Relaxed structures: C2/c CaAl4O7(100) on P63/mmc MoTe2(0001)

2 cells of CaAl4O7(100) on 9 of MoTe2(0001), with [01-1] along [11-20]; the film is strained by +4.0% and −2.2% in the plane and −0.7% along its normal. The learned potential PET-MAD placed the film on the substrate, for up to three pairs of terminations. DFT then relaxed up to 6 Å on each side of the interface, with the rest of the substrate held and the rest of the film rigid, and the same atoms of each slab alone.

The interface (48 Al, 12 Ca, 36 Mo, 84 O and 72 Te atoms), relaxed in r2SCAN+rVV10:
252
Lattice="10.6375 0 0 -5.3187 9.2123 0 0 0 60.48" pbc="T T F"
Te 1.768 1.024 7.778
Te 5.314 1.024 7.778
Te 8.86 1.024 7.778
Te -0.005 4.094 7.778
Te 3.541 4.094 7.778
Te 7.087 4.094 7.778
Te -1.778 7.165 7.778
Te 1.768 7.165 7.778
Te 5.314 7.165 7.778
Mo -0.007 2.048 9.567
Mo 3.539 2.048 9.567
Mo 7.085 2.048 9.567
Mo -1.78 5.119 9.567
Mo 1.766 5.119 9.567
Mo 5.312 5.119 9.567
Mo -3.553 8.19 9.567
Mo -0.007 8.19 9.567
Mo 3.539 8.19 9.567
Te 1.767 1.024 11.361
Te 5.313 1.024 11.361
Te 8.859 1.024 11.361
Te -0.006 4.094 11.361
Te 3.54 4.094 11.361
Te 7.086 4.094 11.361
Te -1.779 7.165 11.361
Te 1.767 7.165 11.361
Te 5.313 7.165 11.361
Te 0 2.047 14.839
Te 3.546 2.047 14.839
Te 7.092 2.047 14.839
Te -1.773 5.118 14.839
Te 1.773 5.118 14.839
Te 5.319 5.118 14.839
Te -3.546 8.189 14.839
Te 0 8.189 14.839
Te 3.546 8.189 14.839
Mo 1.773 1.024 16.634
Mo 5.319 1.024 16.634
Mo 8.865 1.024 16.634
Mo 0 4.094 16.634
Mo 3.546 4.094 16.634
Mo 7.092 4.094 16.634
Mo -1.773 7.165 16.634
Mo 1.773 7.165 16.634
Mo 5.319 7.165 16.634
Te 0 2.047 18.43
Te 3.546 2.047 18.43
Te 7.092 2.047 18.43
Te -1.773 5.118 18.43
Te 1.773 5.118 18.43
Te 5.319 5.118 18.43
Te -3.546 8.189 18.43
Te 0 8.189 18.43
Te 3.546 8.189 18.43
Te 1.773 1.024 21.959
Te 5.319 1.024 21.959
Te 8.865 1.024 21.959
Te 0 4.094 21.959
Te 3.546 4.094 21.959
Te 7.092 4.094 21.959
Te -1.773 7.165 21.959
Te 1.773 7.165 21.959
Te 5.319 7.165 21.959
Mo 0 2.047 23.754
Mo 3.546 2.047 23.754
Mo 7.092 2.047 23.754
Mo -1.773 5.118 23.754
Mo 1.773 5.118 23.754
Mo 5.319 5.118 23.754
Mo -3.546 8.189 23.754
Mo 0 8.189 23.754
Mo 3.546 8.189 23.754
Te 1.773 1.024 25.55
Te 5.319 1.024 25.55
Te 8.865 1.024 25.55
Te 0 4.094 25.55
Te 3.546 4.094 25.55
Te 7.092 4.094 25.55
Te -1.773 7.165 25.55
Te 1.773 7.165 25.55
Te 5.319 7.165 25.55
Te 0.014 2.032 29.029
Te 3.567 2.04 29.018
Te 7.101 2.046 29.03
Te -1.769 5.126 29.015
Te 1.801 5.127 28.986
Te 5.329 5.114 29.029
Te -3.54 8.183 29.026
Te 0.007 8.198 29.03
Te 3.549 8.185 29.023
Mo 1.813 1.014 30.816
Mo 5.334 1.035 30.831
Mo 8.856 1.007 30.827
Mo 0.044 4.122 30.774
Mo 3.541 4.088 30.806
Mo 7.103 4.088 30.824
Mo 1.78 7.148 30.808
Mo -1.764 7.17 30.816
Mo 5.316 7.163 30.82
Te 0.018 2.075 32.532
Te 3.567 2.055 32.626
Te 7.107 2.054 32.64
Te -1.725 5.097 32.567
Te 1.79 5.118 32.62
Te 5.309 5.104 32.599
Te -3.549 8.184 32.613
Te 0.021 8.193 32.61
Te 3.53 8.166 32.619
O 9.772 0.442 35.249
O 7.116 5.073 35.23
Ca -1.948 6.841 35.403
Ca 0.581 2.26 35.678
O 2.952 2.331 36.004
O 0.374 6.975 35.96
O 6.692 0.553 36.103
O 4.057 5.11 36.077
O 1.261 4.265 36.222
O -1.427 8.827 36.206
Al 8.354 0.773 36.295
Al 5.709 5.379 36.292
Al 7.939 4.06 36.483
Al 5.25 8.627 36.505
Al 2.935 3.946 36.646
Al 0.263 8.57 36.642
O -1.391 5.124 36.801
O 1.228 0.47 36.9
Al 2.924 0.856 36.876
Al 0.301 5.519 36.862
O 8.744 2.472 36.959
O 6.031 7.055 36.985
O 6.405 4.124 37.368
O 3.706 8.725 37.378
O 3.485 0.974 38.55
O 2.9 3.711 38.489
O 0.227 8.31 38.481
O 0.82 5.592 38.551
Al -1.5 2.68 38.829
Al -4.167 7.282 38.83
Al 6.368 4.153 39.101
Al 3.699 8.761 39.111
O 0.167 2.916 39.305
O -2.508 7.525 39.336
Al 1.424 4.141 39.411
Al -1.243 8.738 39.418
O 8.6 1.174 39.543
Al 3.711 2.44 39.483
O 8.058 3.875 39.502
O 5.942 5.77 39.549
Al 1.047 7.054 39.485
O 5.382 8.467 39.517
O 5.349 2.92 39.736
O 2.679 7.535 39.755
O 4.524 0.356 40.918
Ca 0.489 1.103 40.92
Ca 6.744 1.623 40.92
O 2.701 2.376 40.921
O 1.865 4.963 40.918
Ca -2.171 5.709 40.92
Ca 4.084 6.229 40.92
O 0.042 6.982 40.921
O 9.322 1.613 42.311
O 7.181 3.442 42.314
O 6.663 6.219 42.311
O 4.521 8.048 42.314
Al 3.518 0.369 42.373
Al 3.193 3.246 42.379
O -0.816 4.501 42.378
O 4.438 4.46 42.38
Al 0.858 4.975 42.373
Al 0.534 7.852 42.379
O -3.475 9.107 42.378
O 1.778 9.067 42.38
Al 8.751 0.061 42.909
Al -1.823 3.171 42.909
Al 6.092 4.667 42.909
Al -4.482 7.777 42.909
O 3.918 1.856 43.273
O 1.7 3.651 43.271
O 1.259 6.462 43.273
O -0.959 8.258 43.271
O 9.064 0.122 44.669
O 8.622 2.934 44.673
O 6.405 4.728 44.669
O 5.963 7.54 44.673
Al 4.23 1.917 45.032
Al 1.507 3.413 45.034
Al 1.57 6.523 45.032
Al -1.153 8.019 45.034
O 3.66 0.365 45.633
Al 9.464 1.608 45.571
O 0.5 2.084 45.566
O 5.883 2.124 45.561
O 3.141 3.142 45.627
Al 7.128 3.338 45.565
O 1.001 4.971 45.633
Al 6.804 6.215 45.571
O -2.159 6.69 45.566
O 3.224 6.73 45.561
O 0.482 7.748 45.627
Al 4.469 7.945 45.565
Ca 6.238 0.357 47.022
Ca 1.856 0.877 47.022
O 8.451 1.629 47.023
O 7.614 4.216 47.02
Ca 3.579 4.963 47.022
Ca -0.804 5.483 47.022
O 5.791 6.236 47.023
O 4.955 8.822 47.02
O 4.98 3.654 48.19
O 2.32 8.26 48.19
O 4.376 0.818 48.402
O 2.27 2.73 48.431
O 1.717 5.424 48.402
O -0.389 7.336 48.431
Al 8.902 2.449 48.528
Al 6.61 4.134 48.458
Al 6.243 7.055 48.528
Al 3.951 8.74 48.458
O -0.478 3.671 48.635
O -3.138 8.277 48.635
Al 3.953 2.438 48.845
Al 1.294 7.045 48.845
Al 1.186 3.916 49.122
Al -1.473 8.523 49.122
O 9.496 0.994 49.386
O 6.837 5.6 49.386
O 7.434 2.883 49.457
O 4.775 7.489 49.457
O 3.923 2.489 50.578
O 1.263 7.095 50.578
O 1.561 4.141 51
O -1.099 8.747 51
Al -0.594 1.084 51.064
O 1.099 1.5 51.067
Al -3.253 5.69 51.064
O -1.561 6.106 51.067
Al 7.397 2.622 51.3
Al 4.738 7.229 51.3
Al 2.389 2.571 51.458
Al -0.27 7.177 51.458
Al 4.603 1.231 51.662
O 9.08 2.325 51.731
Al 1.943 5.837 51.662
O 6.421 6.931 51.731
O 6.265 1.444 51.803
O 3.605 6.05 51.803
O 7.373 4.232 51.963
O 4.714 8.838 51.963
Ca -0.923 4.343 52.32
Ca -3.582 8.95 52.32
O 3.187 1.541 52.718
O 0.527 6.147 52.718

The strained slab of C2/c CaAl4O7(100) alone (48 Al, 12 Ca and 84 O atoms), relaxed in r2SCAN+rVV10:
144
Lattice="10.6375 0 0 -5.3187 9.2123 0 0 0 30.72" pbc="T T F"
O 9.797 0.461 6.617
O 7.138 5.067 6.617
Ca 0.635 2.241 6.967
Ca -2.023 6.847 6.965
O 2.959 2.354 7.367
O 0.3 6.961 7.367
O 6.712 0.536 7.515
O 4.053 5.141 7.514
O 1.238 4.253 7.596
O -1.422 8.859 7.596
Al 8.374 0.764 7.666
Al 5.715 5.371 7.666
Al 7.928 4.04 7.879
Al 5.268 8.646 7.879
Al 2.924 3.962 8.03
Al 0.264 8.569 8.031
O 1.247 0.496 8.256
Al 2.942 0.894 8.264
O 8.743 2.464 8.34
O -1.412 5.102 8.255
Al 0.283 5.501 8.264
O 6.083 7.07 8.34
O 6.395 4.117 8.755
O 3.735 8.723 8.755
O 3.49 0.985 9.94
O 2.888 3.705 9.871
O 0.831 5.591 9.94
O 0.229 8.311 9.871
Al -1.501 2.681 10.212
Al -4.16 7.287 10.212
Al 6.365 4.157 10.489
Al 3.706 8.763 10.489
O 0.161 2.921 10.706
O -2.499 7.527 10.707
Al 1.423 4.14 10.806
Al -1.237 8.746 10.806
O 8.602 1.172 10.926
Al 3.711 2.45 10.874
O 8.052 3.87 10.893
O 5.943 5.778 10.926
Al 1.052 7.056 10.874
O 5.392 8.476 10.893
O 5.345 2.932 11.134
O 2.685 7.538 11.134
O 4.526 0.362 12.306
Ca 0.49 1.109 12.308
Ca 6.745 1.628 12.308
O 2.703 2.381 12.309
O 1.866 4.968 12.306
Ca -2.169 5.715 12.308
Ca 4.086 6.234 12.308
O 0.043 6.987 12.309
O 9.324 1.619 13.7
O 7.182 3.447 13.703
O 6.665 6.225 13.7
O 4.523 8.054 13.703
Al 3.519 0.375 13.761
Al 3.195 3.251 13.767
O -0.814 4.506 13.767
O 4.439 4.466 13.769
Al 0.86 4.981 13.761
Al 0.536 7.857 13.767
O -3.473 9.113 13.767
O 1.78 9.072 13.769
Al 8.753 0.067 14.298
Al -1.821 3.177 14.298
Al 6.094 4.673 14.298
Al -4.481 7.783 14.298
O 3.919 1.862 14.661
O 1.702 3.657 14.659
O 1.26 6.468 14.661
O -0.957 8.263 14.659
O 9.066 0.128 16.057
O 8.624 2.939 16.061
O 6.406 4.734 16.057
O 5.964 7.546 16.061
Al 4.231 1.922 16.421
Al 1.508 3.419 16.423
Al 1.572 6.529 16.421
Al -1.151 8.025 16.423
O 5.885 2.13 16.949
O 3.226 6.736 16.949
O 3.662 0.371 17.022
Al 9.465 1.614 16.959
O 0.501 2.09 16.954
O 3.143 3.147 17.015
Al 7.13 3.344 16.954
O 1.003 4.977 17.022
Al 6.806 6.22 16.959
O -2.158 6.696 16.954
O 0.483 7.753 17.015
Al 4.471 7.95 16.954
Ca 6.24 0.362 18.41
Ca 1.857 0.882 18.41
O 8.452 1.635 18.411
O 7.616 4.222 18.408
Ca 3.581 4.969 18.41
Ca -0.802 5.488 18.41
O 5.793 6.241 18.411
O 4.957 8.828 18.408
O 4.981 3.659 19.578
O 2.322 8.266 19.578
O 4.378 0.824 19.791
O 2.272 2.736 19.82
Al 6.612 4.139 19.846
O 1.718 5.43 19.791
O -0.388 7.342 19.82
Al 3.952 8.745 19.846
Al 8.904 2.455 19.916
Al 6.245 7.061 19.916
O -0.477 3.676 20.023
O -3.136 8.282 20.023
Al 3.955 2.444 20.233
Al 1.295 7.05 20.233
Al 1.188 3.922 20.51
Al -1.472 8.528 20.51
O 9.498 0.999 20.774
O 7.436 2.889 20.846
O 6.838 5.605 20.774
O 4.777 7.495 20.846
O 3.924 2.495 21.966
O 1.265 7.101 21.966
O 1.563 4.146 22.388
O -1.097 8.753 22.388
Al -0.592 1.09 22.452
O 1.1 1.506 22.455
Al -3.252 5.696 22.452
O -1.559 6.112 22.455
Al 7.399 2.628 22.688
Al 4.739 7.234 22.688
Al 2.391 2.577 22.846
Al -0.268 7.183 22.846
Al 4.604 1.237 23.05
O 9.082 2.331 23.119
Al 1.945 5.843 23.05
O 6.422 6.937 23.119
O 6.266 1.45 23.191
O 3.607 6.056 23.191
O 7.375 4.237 23.352
O 4.716 8.844 23.352
Ca -0.921 4.349 23.709
Ca -3.58 8.955 23.709
O 3.188 1.547 24.107
O 0.529 6.153 24.107
